Relaxed structures from a DFT study of these cases:
- Hf(NO3)4 adsorbed on a full inhibitor layer of butanethiol (bound by BuSH → C4H9S* + ½ H2; 5.7 per nm²) on bare Ru(0001)
- the reaction Hf(NO3)4 → HfN4O12* (with its ring open) at a full inhibitor layer of butanethiol (bound by BuSH → C4H9S* + ½ H2; 5.7 per nm²) on bare Ru(0001)
- the reaction [C4H9S]* + Hf(NO3)4 → NO3* + [C4H9S]Hf(NO3)3 at a full inhibitor layer of butanethiol (bound by BuSH → C4H9S* + ½ H2; 5.7 per nm²) on bare Ru(0001)
- Hf(NO3)4 adsorbed on a full inhibitor layer of butanethiol (bound by BuSH → C4H9S* + ½ H2; 5.7 per nm²), less one molecule per cell, on bare Ru(0001)
- the reaction Hf(NO3)4 → HfN4O12* (with its ring open) at a full inhibitor layer of butanethiol (bound by BuSH → C4H9S* + ½ H2; 5.7 per nm²), less one molecule per cell, on bare Ru(0001)
- the reaction [C4H9S]* + Hf(NO3)4 → NO3* + [C4H9S]Hf(NO3)3 at a full inhibitor layer of butanethiol (bound by BuSH → C4H9S* + ½ H2; 5.7 per nm²), less one molecule per cell, on bare Ru(0001)

They can include metastable forms and reference structures, such as a clean host or a free molecule. Learned potentials proposed many of the starting structures, and made any amorphous part.

A slab (C28H63NO3Ru100S7), relaxed in r2SCAN+rVV10 with the first 50 atoms held:
202
Lattice="13.485 0 0 -6.7425 11.6784 0 0 0 32.5" pbc="T T F"
Ru 0 1.557 6
Ru 2.697 1.557 6
Ru 5.394 1.557 6
Ru 8.091 1.557 6
Ru 10.788 1.557 6
Ru -1.349 3.893 6
Ru 1.348 3.893 6
Ru 4.045 3.893 6
Ru 6.742 3.893 6
Ru 9.439 3.893 6
Ru -2.697 6.229 6
Ru 0 6.229 6
Ru 2.697 6.229 6
Ru 5.394 6.229 6
Ru 8.091 6.229 6
Ru -4.046 8.564 6
Ru -1.349 8.564 6
Ru 1.348 8.564 6
Ru 4.045 8.564 6
Ru 6.742 8.564 6
Ru -5.394 10.9 6
Ru -2.697 10.9 6
Ru 0 10.9 6
Ru 2.697 10.9 6
Ru 5.394 10.9 6
Ru 1.348 0.779 8.126
Ru 4.045 0.779 8.126
Ru 6.742 0.779 8.126
Ru 9.439 0.779 8.126
Ru 12.136 0.779 8.126
Ru 0 3.114 8.126
Ru 2.697 3.114 8.126
Ru 5.394 3.114 8.126
Ru 8.091 3.114 8.126
Ru 10.788 3.114 8.126
Ru -1.349 5.45 8.126
Ru 1.348 5.45 8.126
Ru 4.045 5.45 8.126
Ru 6.742 5.45 8.126
Ru 9.439 5.45 8.126
Ru -2.697 7.786 8.126
Ru 0 7.786 8.126
Ru 2.697 7.786 8.126
Ru 5.394 7.786 8.126
Ru 8.091 7.786 8.126
Ru -4.046 10.121 8.126
Ru -1.349 10.121 8.126
Ru 1.348 10.121 8.126
Ru 4.045 10.121 8.126
Ru 6.742 10.121 8.126
Ru 0.006 1.556 10.248
Ru 5.395 1.569 10.249
Ru 10.788 1.56 10.231
Ru -1.353 3.892 10.248
Ru -2.678 6.229 10.242
Ru 0 6.218 10.24
Ru 2.672 6.231 10.244
Ru 5.4 6.234 10.233
Ru 8.103 6.23 10.247
Ru -4.046 8.565 10.23
Ru 1.349 8.562 10.249
Ru 4.045 8.562 10.23
Ru 6.748 8.56 10.249
Ru -5.388 10.908 10.245
Ru 0.01 10.908 10.248
Ru 2.7 10.912 10.237
Ru 5.4 10.902 10.243
Ru 2.697 1.565 10.26
Ru 8.095 1.562 10.264
Ru 1.351 3.898 10.252
Ru 4.05 3.872 10.264
Ru 6.729 3.88 10.276
Ru 9.44 3.895 10.252
Ru -1.355 8.554 10.262
Ru -2.703 10.903 10.255
Ru 3.983 0.743 12.325
Ru 12.213 0.731 12.335
Ru 1.345 0.754 12.29
Ru 6.783 0.769 12.311
Ru 9.425 0.75 12.333
Ru -0.002 3.109 12.267
Ru 2.624 3.124 12.339
Ru 10.82 3.115 12.336
Ru 8.117 3.155 12.348
Ru 1.328 5.431 12.328
Ru 4.057 5.444 12.256
Ru 9.46 5.416 12.319
Ru -1.339 5.45 12.283
Ru 6.727 5.49 12.31
Ru -2.683 7.744 12.336
Ru -0.008 7.801 12.314
Ru 2.693 7.77 12.311
Ru 5.42 7.804 12.326
Ru 8.078 7.783 12.323
Ru -4.059 10.148 12.336
Ru -1.35 10.1 12.302
Ru 1.34 10.121 12.324
Ru 4.044 10.111 12.29
Ru 6.753 10.152 12.278
Ru 5.379 3.128 12.544
S 5.394 1.307 13.993
S 10.855 1.485 13.983
S -4.086 8.591 14.022
S 4.041 8.604 14.021
S 5.314 4.945 14.092
S 0.06 9.3 14.119
S 9.051 4.252 14.286
O 1.361 5.244 14.447
O 2.394 3.277 14.474
N 1.826 4.242 15.09
H 7.815 6.153 15.182
H 1.379 7.812 15.435
H 5.736 10.503 15.394
C 8.207 5.228 15.611
H 3.77 6.016 15.567
C 0.473 8.377 15.671
H -5.134 9.866 15.709
C 5.501 1.134 15.811
C 10.861 1.666 15.805
C 4.757 5.586 15.752
H -0.338 7.659 15.817
C -4.477 8.996 15.78
C 4.136 9.144 15.783
H 7.628 0.89 15.871
H -1.493 3.483 15.861
H 6.25 8.9 15.883
H 3.359 9.906 15.889
H 5.289 0.074 15.98
H -0.511 2.033 16.03
H 9.901 2.14 16.026
H 7.098 2.547 16.048
H 7.37 4.623 15.965
H 5.461 6.397 15.967
C 5.516 9.685 16.093
H -2.647 10.051 16.117
H 10.858 0.647 16.202
H 4.69 1.732 16.231
H 8.442 8.149 16.172
C 6.865 1.519 16.345
C 12.022 2.49 16.327
O 1.718 4.207 16.31
H -3.507 6.17 16.382
H 3.877 8.276 16.394
H 4.045 3.745 16.576
C -3.255 9.292 16.621
H 1.37 10.095 16.591
C 9.211 5.465 16.727
H -2.629 8.395 16.703
H 9.743 4.529 16.936
C 4.714 4.56 16.862
C 0.652 9.309 16.851
H 5.708 4.131 17.031
H -0.293 9.817 17.067
C 5.664 10.163 17.537
H 6.639 10.652 17.64
H 4.916 10.937 17.746
C 11.941 2.618 17.849
H 8.036 6.902 17.832
H 2.02 7.973 17.835
C 6.91 1.376 17.864
H -4.268 10.685 17.902
H -0.527 4.524 18.005
H 3.227 5.649 17.955
C 8.57 5.963 18.018
C -3.67 9.774 18.011
H 6.735 0.328 18.128
H 9.062 1.231 18.095
H 10.95 3.001 18.12
C 1.134 8.565 18.093
H 8.438 2.876 18.21
H 0.527 3.142 18.22
C 4.202 5.193 18.154
H 12.008 1.62 18.298
H 6.082 1.943 18.303
H 7.805 5.245 18.341
C -0.471 3.523 18.437
H 0.372 7.841 18.403
H 6.255 8.247 18.361
C 8.23 1.833 18.468
H 4.879 6 18.459
H -4.331 9.027 18.467
H -1.857 10.838 18.526
H 4.542 8.607 18.574
C 5.541 9.049 18.569
H -3.111 6.862 18.816
C -2.488 10.043 18.929
H 3.386 3.371 18.983
H -1.866 9.15 19.044
H 2.236 10.223 18.952
C 9.597 6.158 19.126
C 1.462 9.507 19.244
C 4.066 4.175 19.277
H 10.092 5.214 19.366
H -0.581 3.609 19.52
H 5.032 3.726 19.523
H 0.582 10.079 19.548
H 8.222 1.751 19.557
H 5.74 9.418 19.577
H -2.814 10.353 19.923
H 9.141 6.542 20.04
H 1.824 8.962 20.118
H 3.671 4.631 20.186

A molecule (C4H9HfN3O9S), relaxed in r2SCAN+rVV10:
27
C4H9HfN3O9S
C -0.992 1.557 -3.106
C 0.035 1.767 -2.002
C -0.61 1.834 -0.626
C 0.36 2.046 0.523
S 1.661 0.744 0.676
H -1.538 0.623 -2.953
H -1.722 2.369 -3.126
H -0.519 1.51 -4.087
H 0.6 2.688 -2.182
H 0.765 0.953 -2.018
H -1.319 2.671 -0.598
H -1.201 0.931 -0.45
H -0.159 2.095 1.479
H 0.924 2.97 0.393
Hf 0.696 -1.367 1.218
O 1.316 -2.698 -0.359
N 0.361 -2.375 -1.191
O 0.264 -2.833 -2.279
O -0.44 -1.504 -0.69
O 2.407 -2.341 2.079
N 2.138 -2.008 3.317
O 2.834 -2.293 4.23
O 1.043 -1.343 3.408
O -1.155 -0.395 1.875
N -1.787 -1.503 2.108
O -2.903 -1.555 2.503
O -1.061 -2.544 1.856
